Relaxed point defects in SbN9 (P-1)

Each is one defect in a periodic cell, named by the atoms that it adds and removes. Nearby atoms may have rearranged, and its site needn't be the most stable one. Unless it was free, the lattice is the bulk crystal's, which may come from another functional.

Hf in place of one Sb atom (HfN72Sb7, charge +3), loosely relaxed in r2SCAN+rVV10:
80
Lattice="4.5097 6.3147 -6.339 3.0279 -7.3066 -6.3977 -8.565 6.342 -6.2324" pbc="T T T"
N -1.592 6.46 -17.574
N 0.955 3.822 -16.434
N -2.331 3.689 -15.984
N 2.387 1.163 -14.767
N -0.687 6.856 -14.811
Sb 0.405 3.204 -14.378
N -1.085 5.91 -14.305
N 1.966 1.875 -13.854
N -4.046 5.449 -13.829
N -3.817 4.435 -13.437
N -1.47 1.762 -12.91
N 5.262 1.121 -12.613
N -2.402 1.715 -12.295
N -0.369 8.089 -12.33
N 6.099 0.572 -11.971
N 0.352 7.185 -11.912
N 1.002 3.169 -11.77
Sb -2.995 8.698 -11.785
N 0.309 0.058 -11.7
N -4.64 10.073 -11.646
N 1.002 6.344 -11.49
Sb 2.883 2.235 -11.381
N -5.315 6.807 -11.277
N 0.843 -0.787 -11.216
Hf -4.379 1.751 -11.1
N 0.432 3.6 -10.772
N -2.427 5.521 -10.813
N 3.731 -1.186 -10.658
N -3.366 -0.239 -10.743
N -2.874 4.481 -10.63
N -5.002 10.537 -10.575
N -3.478 -1.344 -10.391
N -3.313 3.371 -10.41
N 3.274 -2.187 -10.337
N 3.675 4.899 -10.313
N 2.787 -3.258 -9.981
N 3.269 3.811 -9.924
N -0.102 3.992 -9.839
N -0.615 -2.905 -9.694
N -6.606 4.563 -9.715
N 5.214 1.476 -9.512
N -1.195 1.113 -9.279
N -0.258 7.793 -9.206
N -3.281 8.814 -9.231
N -4.767 1.578 -8.969
N 1.884 1.747 -9.007
N -6.739 8.206 -8.838
N -3.655 7.752 -8.734
N 1.652 0.618 -8.589
N 2.462 7.263 -8.639
N 4.811 1.807 -8.494
N -1.679 1.556 -8.34
N 2.068 6.249 -8.282
N -4.038 6.76 -8.306
N 1.422 -0.443 -8.217
N 4.277 -5.097 -8.082
Sb 1.738 -3.684 -7.674
N -2.227 -1.354 -7.617
N -1.339 5.566 -7.571
Sb 2.344 3.293 -7.517
N 4.33 2.171 -7.431
N -2.152 2.005 -7.303
Sb -3.964 3.16 -7.302
N 3.643 -4.694 -7.102
N -0.656 4.78 -7.096
N -7.607 5.822 -7.149
N -1.414 -1.945 -7.034
N -7.022 4.879 -6.867
N -6.393 3.867 -6.562
N 0.085 3.927 -6.611
N -0.614 -2.621 -6.439
N 1.613 1.889 -6.002
N 2.443 1.139 -5.511
N -2.722 3.628 -5.339
N 2.596 -3.253 -5.224
Sb -0.747 2.549 -5.156
N 2.256 -2.488 -4.331
N -0.432 -0.401 -4.318
N -3.221 4.019 -4.292
N -1.648 2.033 -2.701

Hf in place of one Sb atom (HfN72Sb7, atomic moments summing to 0.7 μB), loosely relaxed in r2SCAN+rVV10:
80
Lattice="4.5097 6.3147 -6.339 3.0279 -7.3066 -6.3977 -8.565 6.342 -6.2324" pbc="T T T"
N 0.888 3.685 -16.636
N -2.477 3.498 -15.816
N 2.199 1.175 -14.587
N -0.738 5.942 -14.591
N -4.164 1.045 -14.363
Sb -0.315 2.691 -13.739
N -3.616 5.585 -13.571
N 1.688 1.537 -13.538
N -4.66 1.464 -13.316
N -1.834 1.751 -12.696
N 5.365 1.197 -12.496
N -0.38 8.256 -12.543
N -2.169 3.035 -12.336
N 0.323 7.392 -12.037
N -0.127 -0.482 -11.9
N 6.024 0.34 -11.922
N 0.894 3.077 -11.677
Sb 2.862 2.142 -11.548
N -5.459 2.925 -11.539
N 0.973 6.585 -11.541
Sb -2.722 9.175 -11.525
N -4.635 10.18 -11.529
N 6.622 -0.458 -11.358
Hf -3.457 1.899 -11.273
N -5.398 6.551 -11.33
N -3.46 -0.413 -11.093
N 0.553 -0.269 -11.047
N -3.546 -1.514 -10.715
N 3.604 -1.115 -10.703
N -5.994 3.568 -10.653
N 0.428 3.599 -10.671
N -2.346 5.766 -10.708
N 3.299 -2.174 -10.378
N 3.721 4.778 -10.376
N -5.077 10.496 -10.438
N -2.792 4.781 -10.329
N 2.991 -3.285 -9.978
N 3.283 3.711 -9.98
N -3.258 3.719 -9.941
N -6.48 4.164 -9.803
N -0.512 -2.786 -9.679
N -1.635 1.363 -9.745
N 0.007 4.08 -9.723
N 5.358 1.416 -9.313
N -0.384 8.138 -9.191
N -4.487 1.688 -9.148
N -3.56 8.504 -9.065
N 1.854 1.707 -8.826
N -4.874 0.618 -8.678
N -1.812 1.725 -8.654
N 2.479 7.303 -8.654
N -3.953 7.406 -8.718
N 1.559 0.612 -8.371
N 1.947 6.33 -8.357
N -4.356 6.379 -8.384
N 4.909 1.806 -8.333
N 1.271 -0.434 -7.989
Sb -4.002 3.307 -7.7
N -1.973 -1.118 -7.576
N -2.08 2.134 -7.561
N 4.307 -1.645 -7.508
N -1.307 5.55 -7.499
Sb 1.999 -3.778 -7.376
Sb 2.458 3.268 -7.431
N 4.424 2.201 -7.282
N -7.304 4.929 -7.197
N -1.372 -1.947 -7.058
N -0.617 4.763 -7.028
N -6.477 4.14 -6.766
N 0.119 3.911 -6.551
N -0.687 -2.825 -6.549
N 1.751 1.947 -5.868
N 2.487 1.049 -5.484
N -2.557 3.653 -5.257
Sb -0.691 2.555 -5.003
N -0.354 -0.537 -4.404
N -3.057 4.086 -4.229
N 1.799 1.622 -2.717
N -1.48 2.035 -2.627
N 0.47 -0.69 -1.38

Hf in place of one Sb atom (HfN72Sb7, charge +2, atomic moments summing to 0.6 μB), loosely relaxed in r2SCAN+rVV10:
80
Lattice="4.5097 6.3147 -6.339 3.0279 -7.3066 -6.3977 -8.565 6.342 -6.2324" pbc="T T T"
N 0.871 3.647 -16.57
N -2.382 3.521 -15.784
N -0.605 6.938 -14.833
N 2.375 1.117 -14.687
N -0.989 5.983 -14.332
N -4.217 1.064 -14.191
Sb 0.239 2.984 -14.167
N 1.934 1.777 -13.746
N -4.005 5.512 -13.734
N -4.157 4.427 -13.551
N -4.811 1.43 -13.174
N -1.246 1.595 -12.904
N 5.196 1.161 -12.582
N -2.231 1.872 -12.383
N -0.343 8.24 -12.371
N 5.861 0.328 -11.981
N 0.387 7.339 -11.96
N 1.106 3.321 -11.859
Sb -2.858 8.979 -11.657
N 1.045 6.496 -11.555
Sb 2.983 2.269 -11.477
N -4.644 10.17 -11.529
N 6.468 -0.439 -11.385
N -5.808 2.864 -11.418
N 0.521 0.284 -11.273
N -5.383 6.75 -11.246
Hf -3.967 1.798 -11.073
N 0.739 -0.757 -10.953
N -2.392 5.746 -10.975
N -3.765 -0.414 -10.917
N 0.486 3.691 -10.868
N 3.631 -1.102 -10.723
N -2.837 4.722 -10.696
N -3.701 -1.531 -10.576
N -6.197 3.658 -10.572
N 3.314 -2.165 -10.429
N -3.293 3.649 -10.371
N -5.035 10.501 -10.422
N 2.975 -3.277 -10.047
N 3.33 3.811 -9.936
N -0.087 4.04 -9.94
N -1.907 1.252 -9.75
N -6.53 4.396 -9.766
N -0.636 -3.054 -9.736
N 5.232 1.456 -9.372
N -0.251 7.798 -9.156
N -3.329 8.669 -9.133
N -4.717 1.671 -8.995
N 1.836 1.806 -8.841
N -6.726 8.049 -8.757
N -1.992 1.659 -8.667
N -3.715 7.579 -8.723
N 1.556 0.709 -8.378
N 4.849 1.835 -8.361
N 2.054 6.279 -8.367
N -4.108 6.557 -8.383
N 1.285 -0.34 -7.992
N -1.896 -1.206 -7.657
N -2.141 2.092 -7.559
N -1.345 5.572 -7.533
Sb 1.839 -3.781 -7.392
Sb -3.981 3.318 -7.355
Sb 2.403 3.363 -7.45
N 4.393 2.239 -7.299
N -1.206 -1.915 -7.072
N -0.64 4.78 -7.099
N -7.174 4.902 -7.11
N -6.394 4.054 -6.683
N 0.107 3.92 -6.648
N -0.485 -2.701 -6.473
N 1.674 2.034 -5.853
N 2.442 1.184 -5.42
N -2.638 3.666 -5.396
Sb -0.628 2.567 -5.089
N -0.33 -0.425 -4.353
N -3.187 3.962 -4.339
N -0.755 -1.427 -3.991
N -1.484 2.037 -2.643
N -1.973 0.962 -2.324
N 0.627 -0.679 -1.266

Ru in place of one N atom (N71RuSb8, charge -1), loosely relaxed in r2SCAN+rVV10:
80
Lattice="4.5097 6.3147 -6.339 3.0279 -7.3066 -6.3977 -8.565 6.342 -6.2324" pbc="T T T"
N -1.631 6.069 -17.68
N 0.582 3.348 -16.227
N -2.817 3.69 -16.123
N -0.376 6.854 -14.802
N -0.846 5.857 -14.463
Sb -0.169 2.901 -13.937
N 1.598 1.608 -13.737
N -3.433 4.296 -13.451
N -2.586 3.539 -13.026
N 5.568 1.47 -12.294
N -0.885 8.348 -12.35
N -0.94 1.597 -12.232
N -0.205 7.415 -11.977
N 6.276 0.567 -11.865
N -0.286 0.648 -11.824
N 1.41 3.398 -11.725
N 0.514 6.559 -11.69
Sb 3.18 2.094 -11.545
N -5.28 3.337 -11.537
Sb -2.804 9.108 -11.515
N 0.339 -0.24 -11.447
Sb -3.016 2.284 -11.291
N -2.854 6.217 -11.18
N 3.348 -1.01 -10.781
N 0.791 3.802 -10.777
N -3.034 -0.888 -10.591
N -5.66 3.7 -10.485
N -2.622 5.351 -10.486
N -0.835 -3.024 -10.264
N 2.966 -2.005 -10.347
N -3.477 -1.884 -10.235
N 3.856 3.525 -10.095
N 2.579 -3.071 -9.91
N 0.15 4.239 -9.918
Ru -2.087 3.836 -9.523
N -5.967 4.051 -9.393
N -0.752 7.816 -9.324
N 5.411 1.109 -9.222
N 2.114 1.611 -9.119
N -4.367 1.544 -8.897
N 1.619 0.552 -8.776
N -3.966 8.663 -8.823
N -1.246 2.122 -8.715
N 4.141 -5.152 -8.471
N 1.137 -0.445 -8.455
N 2.165 7.492 -8.405
N -4.266 7.581 -8.357
N -1.082 8.351 -8.362
N 4.952 1.594 -8.293
Sb -4.164 3.543 -8.085
N -4.583 6.543 -7.97
N 1.73 6.504 -8.012
N -2.088 -1.479 -7.85
N -1.27 1.561 -7.678
N 4.333 -1.334 -7.649
N -1.342 5.186 -7.624
Sb 1.882 -3.538 -7.548
Sb 2.561 3.141 -7.471
N 3.661 -4.739 -7.439
N -1.35 -2.178 -7.321
N 4.469 2.107 -7.293
N -0.589 4.557 -7.007
N -7.517 5.037 -7.027
N -0.565 -2.934 -6.77
N -1.227 0.973 -6.655
N 0.195 3.855 -6.411
N -6.688 4.365 -6.448
N 1.674 1.72 -6.159
N 2.361 0.829 -5.682
N -2.521 3.228 -5.506
N 3.616 3.807 -5.51
N 2.936 -0.022 -5.178
Sb -0.632 2.413 -4.909
N -3.192 3.774 -4.646
N -0.005 -0.636 -4.493
N 3.122 4.244 -4.489
N -0.331 -1.686 -4.164
N 1.601 1.739 -3.033
N -1.905 2.222 -2.523
N 0.306 -0.656 -1.391

Ru in place of one N atom (N71RuSb8, charge +1), loosely relaxed in r2SCAN+rVV10:
80
Lattice="4.5097 6.3147 -6.339 3.0279 -7.3066 -6.3977 -8.565 6.342 -6.2324" pbc="T T T"
N -1.639 5.99 -17.764
N 0.737 3.173 -16.345
N -2.594 3.595 -16.113
N 1.867 1.153 -14.691
N -0.745 5.954 -14.717
Sb -0.425 2.843 -14.012
N 1.545 1.787 -13.73
N -3.508 4.436 -13.478
N -2.771 3.56 -13.032
N -1.28 1.516 -12.456
N 5.391 1.208 -12.443
N 0.268 7.154 -12.162
N -0.442 8.293 -12.209
N 6.192 0.4 -11.99
N -0.574 0.627 -11.986
Sb -3.648 2.088 -11.775
N -5.519 3.245 -11.731
N -4.72 10.019 -11.718
N 1.101 3.118 -11.556
N 0.084 -0.19 -11.526
Sb -2.512 8.851 -11.474
N 0.331 6.209 -11.401
Sb 3.033 2.026 -11.341
N -5.4 6.523 -11.33
N -3.046 -1.018 -10.771
N 3.44 -1.071 -10.706
N -5.938 3.71 -10.675
N -5.216 10.476 -10.708
N 0.604 3.506 -10.544
N 3.115 -2.116 -10.352
N -3.405 -2.045 -10.402
N -3.104 4.653 -10.248
N -2.17 5.282 -10.08
N 2.793 -3.228 -9.968
N 3.589 3.602 -10.004
N -6.343 4.156 -9.704
N -0.592 -2.83 -9.633
N 0.097 3.899 -9.567
Ru -0.484 5.946 -9.569
N 5.392 1.223 -9.437
N -0.892 7.906 -9.287
N -1.275 1.218 -9.234
N 2.142 1.583 -9.072
N -4.499 1.818 -8.928
N -3.925 8.549 -8.945
N 1.414 6.418 -8.774
N 2.061 7.388 -8.847
N 1.709 0.502 -8.705
N -4.872 0.696 -8.624
N 4.963 1.634 -8.454
N -4.274 7.476 -8.473
N 4.171 -5.241 -8.351
N 1.283 -0.499 -8.333
N -1.65 1.692 -8.259
N -4.622 6.454 -8.08
N 4.391 -1.082 -7.676
Sb 1.629 -3.62 -7.445
N -1.96 -1.248 -7.445
N 4.534 2.052 -7.394
Sb 2.68 3.159 -7.411
N -1.139 5.756 -7.356
N 3.695 -4.774 -7.316
Sb -4.058 3.215 -7.297
N -2.057 2.206 -7.227
N -1.273 -2.06 -7.022
N -7.187 4.825 -7.018
N -0.505 4.903 -6.887
N -0.56 -2.955 -6.569
N -6.4 4.017 -6.552
N 0.195 4.011 -6.461
N 1.704 1.752 -6.11
N 2.461 0.936 -5.596
N -2.608 3.777 -5.257
Sb -0.781 2.606 -5.161
N -0.294 -0.568 -4.45
N -3.113 4.135 -4.207
N -0.607 -1.615 -4.1
N 1.526 1.64 -2.941
N -1.731 2.019 -2.623
N 0.661 -0.759 -1.26

Ru in place of one N atom (N71RuSb8, charge +3), loosely relaxed in r2SCAN+rVV10:
80
Lattice="4.5097 6.3147 -6.339 3.0279 -7.3066 -6.3977 -8.565 6.342 -6.2324" pbc="T T T"
N -1.621 6.027 -17.733
N 0.533 3.369 -16.298
N -2.803 3.725 -16.161
N -0.505 5.994 -14.792
Sb -0.426 2.867 -13.895
N 1.572 1.745 -13.835
N -4.102 5.25 -13.792
N -3.441 4.396 -13.422
N -2.721 3.476 -13.028
N -0.492 8.084 -12.624
N -1.217 1.45 -12.43
N 5.402 1.281 -12.341
N -0.117 7.104 -12.063
N -0.509 0.532 -12.02
N 6.194 0.447 -11.908
Sb -3.652 1.962 -11.822
N -5.457 3.212 -11.722
N -4.814 10.122 -11.701
N 0.139 -0.318 -11.61
N 1.143 3.036 -11.557
N 0.104 6.106 -11.498
Sb 3.142 1.94 -11.421
Sb -2.942 9.135 -11.409
N -5.47 6.541 -11.343
N -3.013 -0.926 -10.743
N -5.86 3.67 -10.654
N -5.344 10.589 -10.698
N 3.391 -1.029 -10.6
N 0.671 3.472 -10.563
N -3.491 -1.9 -10.367
N 3.001 -2.06 -10.278
N -3.084 4.603 -10.183
N 3.684 3.464 -10.007
N -2.141 5.193 -9.98
N 2.612 -3.159 -9.917
N -0.742 -2.772 -9.728
N -6.242 4.106 -9.67
N 0.18 3.875 -9.575
Ru -0.438 5.873 -9.492
N -0.868 7.89 -9.405
N -1.106 1.123 -9.153
N 5.596 1.211 -9.194
N 2.211 1.468 -9.079
N -4.271 1.853 -9.046
N -4.04 8.708 -8.956
N 1.48 6.379 -8.862
N 2.056 7.397 -8.873
N 1.744 0.411 -8.675
N -4.637 0.727 -8.733
N -4.319 7.583 -8.549
N 4.113 -5.197 -8.433
N -1.16 8.444 -8.409
N 1.288 -0.571 -8.298
N 5.064 1.651 -8.283
N -1.528 1.654 -8.233
N -4.595 6.526 -8.203
Sb 2.609 3.044 -7.583
N -7.825 5.687 -7.538
N -0.949 5.78 -7.465
N 3.659 -4.774 -7.37
Sb 1.672 -3.57 -7.398
N -1.987 -1.218 -7.352
Sb -3.89 3.252 -7.385
N 4.5 2.113 -7.297
N -1.971 2.227 -7.236
N -1.306 -2.062 -6.986
N -7.149 4.923 -7.012
N -0.409 4.934 -6.86
N -0.585 -2.981 -6.6
N -6.428 4.09 -6.475
N 0.197 4.11 -6.259
N 1.641 1.748 -6.17
N 2.395 0.939 -5.638
N -2.769 3.572 -5.255
Sb -0.82 2.599 -5.033
N -0.282 -0.661 -4.403
N -3.285 4.076 -4.258
N -0.55 -1.725 -4.073
N 1.456 1.73 -3.046
N -1.793 2.07 -2.61

Ru in place of one N atom (N71RuSb8, charge -2, atomic moments summing to 0.7 μB), loosely relaxed in r2SCAN+rVV10:
80
Lattice="4.5097 6.3147 -6.339 3.0279 -7.3066 -6.3977 -8.565 6.342 -6.2324" pbc="T T T"
N -1.668 6.005 -17.667
N 0.769 3.263 -16.373
N -2.664 3.603 -16.055
N -0.371 6.932 -14.815
N 2.042 1.034 -14.643
N -0.878 5.982 -14.405
N -4.115 5.036 -13.88
Sb -0.266 2.699 -13.783
N 1.605 1.575 -13.644
N -3.375 4.268 -13.44
N -2.608 3.445 -12.988
N -1.181 1.197 -12.516
N 5.514 1.339 -12.382
N -0.644 8.464 -12.215
N -0.435 0.386 -11.995
N 6.237 0.474 -11.907
N -0.041 7.473 -11.863
N 0.82 3.095 -11.749
N -5.309 3.175 -11.581
N 0.592 6.552 -11.569
Sb -2.679 9.11 -11.557
N 0.248 -0.387 -11.486
Sb 2.807 2.23 -11.468
N -2.578 6.186 -11.356
Sb -3.264 2.213 -11.253
N 0.187 3.606 -10.769
N -2.926 -0.928 -10.689
N 3.393 -0.909 -10.747
N -2.311 5.33 -10.666
N -5.312 10.554 -10.685
N -5.932 3.704 -10.639
N -3.329 -1.96 -10.384
N 3.103 -1.934 -10.309
N 3.385 3.759 -10.026
N 2.814 -3.01 -9.828
N -0.707 -2.938 -9.808
Ru -1.836 3.819 -9.665
N 0.281 4.142 -9.703
N -5.94 4.054 -9.49
N 5.35 1.256 -9.403
N -0.575 7.815 -9.179
N 1.992 1.69 -9.086
N -4.319 1.579 -8.96
N -3.764 8.436 -9.005
N -1.191 2.036 -8.785
N 1.549 0.612 -8.73
N -4.1 7.335 -8.656
N 4.88 1.713 -8.462
N 2.375 7.437 -8.548
N 4.211 -5.172 -8.411
N 1.118 -0.401 -8.391
N -4.464 6.286 -8.321
Sb -4.113 3.633 -8.247
N 1.909 6.45 -8.181
N -2.355 -1.377 -7.739
N -1.334 1.63 -7.678
N -1.496 5.097 -7.729
Sb 2.522 3.242 -7.491
N 3.752 -4.772 -7.364
N 4.421 2.184 -7.436
Sb 2.023 -3.552 -7.267
N -1.597 -2.027 -7.169
N -0.697 4.578 -7.05
N -7.435 5.016 -7.098
N -0.797 -2.735 -6.581
N -1.437 1.165 -6.606
N -6.595 4.317 -6.574
N 0.122 4.007 -6.391
N 1.708 1.77 -6.148
N 2.443 0.911 -5.69
N 3.716 3.834 -5.509
N 3.093 0.091 -5.218
N -2.489 3.47 -5.21
Sb -0.642 2.551 -4.734
N -0.215 -0.492 -4.403
N -3.114 3.932 -4.273
N -0.666 -1.496 -4.075
N 1.659 1.723 -2.978
N -1.664 2.188 -2.567
N 0.369 -0.651 -1.408

Ru in place of one N atom (N71RuSb8, atomic moments summing to 0.8 μB), loosely relaxed in r2SCAN+rVV10:
80
Lattice="4.5097 6.3147 -6.339 3.0279 -7.3066 -6.3977 -8.565 6.342 -6.2324" pbc="T T T"
N 0.818 3.199 -16.307
N -2.499 3.489 -16.111
N -0.691 6.107 -14.644
N 2.229 0.953 -14.486
Sb -0.188 2.807 -14.118
N 1.666 1.854 -13.711
N -3.611 4.489 -13.448
N -2.818 3.706 -12.941
N 5.327 1.21 -12.57
N -1.375 1.517 -12.53
N 6.049 0.313 -12.147
N -0.273 8.431 -12.124
N -0.724 0.603 -12.035
N 0.388 7.285 -12.022
Sb 2.828 1.959 -11.786
Sb -3.587 2.14 -11.81
N 6.695 -0.526 -11.713
N -4.593 9.899 -11.696
N -0.072 -0.228 -11.584
N 0.978 3.137 -11.624
N -5.372 6.488 -11.296
Sb -2.335 8.775 -11.272
N 0.24 6.385 -11.242
N -3.192 -0.954 -10.798
N 3.429 -1.095 -10.694
N -6.056 3.691 -10.725
N -5.104 10.362 -10.702
N 0.564 3.525 -10.574
N -3.45 -1.999 -10.403
N 3.695 4.641 -10.408
N 3.182 -2.159 -10.336
N -3.11 4.729 -10.225
N 3.432 3.502 -10.087
N -2.179 5.35 -10.046
N 2.932 -3.289 -9.946
N -6.48 4.134 -9.761
N -0.522 -2.818 -9.62
N 5.421 1.167 -9.573
N 0.129 3.929 -9.575
Ru -0.492 6.029 -9.485
N -1.368 1.298 -9.309
N -1.119 7.944 -9.26
N 2.001 1.488 -8.951
N -3.829 8.486 -8.975
N 2.09 7.392 -8.877
N -4.53 2.001 -8.849
N 1.406 6.46 -8.713
N 4.99 1.562 -8.587
N 1.599 0.43 -8.517
N -4.861 0.866 -8.543
N -4.245 7.448 -8.5
N 4.197 -5.302 -8.323
N -1.678 1.763 -8.304
N 1.199 -0.582 -8.131
N -4.676 6.457 -8.1
N 4.259 -1.098 -7.724
N -1.909 -1.155 -7.491
N 4.588 1.963 -7.506
Sb 2.771 3.036 -7.519
N -7.868 5.459 -7.457
Sb 1.692 -3.594 -7.439
N -1.156 5.63 -7.396
N 3.739 -4.791 -7.3
N -2.019 2.268 -7.248
Sb -4 3.374 -7.238
N -1.228 -1.969 -7.063
N -7.101 4.752 -6.976
N -0.469 4.843 -6.886
N -0.528 -2.866 -6.6
N -6.287 3.987 -6.487
N 0.267 4.035 -6.396
N 1.766 1.773 -6.032
N 2.971 -3.126 -5.526
N 2.498 0.927 -5.541
N -2.466 3.825 -5.217
Sb -0.669 2.566 -5.109
N -0.549 -0.59 -4.374
N -3.006 4.163 -4.18
N 1.53 1.535 -2.9
N -1.673 1.991 -2.692

Ru in place of one N atom (N71RuSb8, charge +2, atomic moments summing to 0.8 μB), loosely relaxed in r2SCAN+rVV10:
80
Lattice="4.5097 6.3147 -6.339 3.0279 -7.3066 -6.3977 -8.565 6.342 -6.2324" pbc="T T T"
N -1.617 6.011 -17.72
N 0.621 3.31 -16.324
N -2.717 3.692 -16.124
N 1.88 1.122 -14.775
N -0.618 6.015 -14.719
Sb -0.353 2.849 -13.934
N 1.589 1.735 -13.793
N -3.462 4.452 -13.461
N -2.729 3.556 -13.045
N -1.252 1.471 -12.474
N 5.42 1.245 -12.387
N -0.454 8.224 -12.408
N -0.565 0.56 -12.015
N 0.037 7.171 -12.04
N 6.212 0.425 -11.933
Sb -3.617 2.086 -11.793
N -5.48 3.262 -11.745
N -4.771 10.103 -11.691
N 0.067 -0.281 -11.563
N 1.128 3.044 -11.587
N 0.308 6.166 -11.512
Sb -2.87 9.072 -11.454
Sb 3.096 1.975 -11.409
N -5.383 6.559 -11.342
N 3.407 -1.07 -10.667
N -3.051 -0.919 -10.743
N -5.906 3.733 -10.693
N -5.28 10.562 -10.678
N 0.668 3.451 -10.565
N -3.464 -1.926 -10.379
N 3.881 4.638 -10.41
N 3.062 -2.111 -10.323
N -3.036 4.538 -10.21
N 3.597 3.521 -9.997
N -2.093 5.14 -10.007
N 2.722 -3.219 -9.94
N -0.662 -2.832 -9.671
N -6.313 4.182 -9.724
N 0.213 3.842 -9.56
Ru -0.432 5.841 -9.496
N -0.881 7.861 -9.364
N 5.485 1.251 -9.303
N -1.214 1.16 -9.208
N 2.16 1.504 -9.051
N -4.424 1.882 -8.99
N -3.946 8.657 -8.98
N 1.449 6.384 -8.76
N 2.073 7.369 -8.824
N 1.71 0.438 -8.656
N -4.769 0.756 -8.662
N -4.259 7.548 -8.56
N 4.17 -5.221 -8.38
N 1.273 -0.558 -8.288
N -1.63 1.639 -8.255
N 5.011 1.673 -8.349
N -4.574 6.504 -8.203
N 4.438 -1.053 -7.634
Sb 2.573 3.101 -7.545
Sb 1.683 -3.614 -7.423
N -1.979 -1.256 -7.414
Sb -3.939 3.259 -7.36
N -1.104 5.739 -7.39
N 3.704 -4.769 -7.334
N 4.496 2.118 -7.334
N -2.065 2.148 -7.226
N -1.292 -2.075 -7.006
N -7.205 4.906 -7.044
N -0.509 4.886 -6.86
N -0.565 -2.969 -6.577
N -6.444 4.098 -6.526
N 0.178 4 -6.412
N 1.679 1.753 -6.115
N 2.455 0.952 -5.609
N -2.677 3.656 -5.253
Sb -0.77 2.582 -5.093
N -0.348 -0.619 -4.414
N -3.194 4.081 -4.228
N 1.52 1.675 -2.978
N -1.74 2.016 -2.601
N 0.642 -0.696 -1.314

Ru in place of one N atom (N71RuSb8, charge -3), loosely relaxed in r2SCAN+rVV10:
80
Lattice="4.5097 6.3147 -6.339 3.0279 -7.3066 -6.3977 -8.565 6.342 -6.2324" pbc="T T T"
N -1.491 6.123 -17.577
N -2.201 3.266 -16.856
N 0.738 3.34 -16.305
N -2.664 3.69 -15.894
N 2.056 1.188 -14.792
N -0.558 5.874 -14.537
N 1.56 1.622 -13.769
Sb -0.258 2.796 -13.803
N -4.049 5.301 -13.746
N -3.427 4.448 -13.298
N -2.739 3.54 -12.859
N -1.265 1.319 -12.519
N -0.296 8.145 -12.506
N 5.444 1.099 -12.443
N -0.571 0.389 -12.144
N 0.519 7.44 -11.955
N 6.275 0.414 -11.889
N 0.849 3.204 -11.945
N 0.08 -0.477 -11.761
Sb 2.597 2.102 -11.569
N -5.517 3.212 -11.627
Sb -3.654 2.135 -11.474
Sb -2.943 9.099 -11.519
N -4.795 10.144 -11.509
N 1.342 6.817 -11.43
N -5.448 6.528 -11.34
N 0.154 4.038 -11.144
N -2.928 -0.884 -10.686
N -2.392 5.857 -10.723
N 3.402 -1.127 -10.555
N -5.989 3.69 -10.606
N -0.193 -3.109 -10.503
N -2.763 4.827 -10.378
N -3.35 -1.902 -10.336
N 3.614 4.617 -10.339
N 3.011 -2.139 -10.153
N 3.127 3.549 -10.009
N -3.123 3.726 -9.993
N -0.12 3.866 -9.96
N 2.621 -3.234 -9.81
N -6.453 4.155 -9.667
N -0.595 -2.742 -9.489
N -0.463 0.935 -9.395
N -0.488 8.07 -9.342
N 5.61 1.393 -9.157
N -4.328 1.638 -9.049
N -3.812 8.485 -9.042
N 2.52 1.104 -8.878
Ru -0.577 2.419 -8.784
N -4.133 7.383 -8.666
N -4.697 0.563 -8.615
N 2.27 7.174 -8.575
N 4.196 -5.164 -8.393
N 1.984 0.114 -8.446
N 1.888 6.133 -8.27
N -4.463 6.335 -8.299
N 5.113 1.774 -8.188
N 1.46 -0.825 -8.025
Sb 1.985 2.905 -7.764
Sb 1.7 -3.797 -7.643
Sb -3.799 3.256 -7.601
N -1.992 -1.097 -7.459
N 3.666 -4.734 -7.377
N -1.92 2.545 -7.314
N -1.112 5.885 -7.343
N 4.521 2.177 -7.209
N -1.395 -1.963 -6.995
N -7.334 5.022 -7.009
N -0.48 5.07 -6.833
N -0.761 -2.895 -6.527
N -6.558 4.236 -6.497
N 0.183 4.189 -6.314
N 1.531 1.664 -6.052
N 2.357 0.908 -5.586
Sb -1.069 2.557 -5.444
N -2.809 3.835 -5.184
N -0.403 -0.7 -4.291
N 1.662 1.737 -2.944
N -1.849 1.941 -2.627
N 0.517 -0.575 -1.284
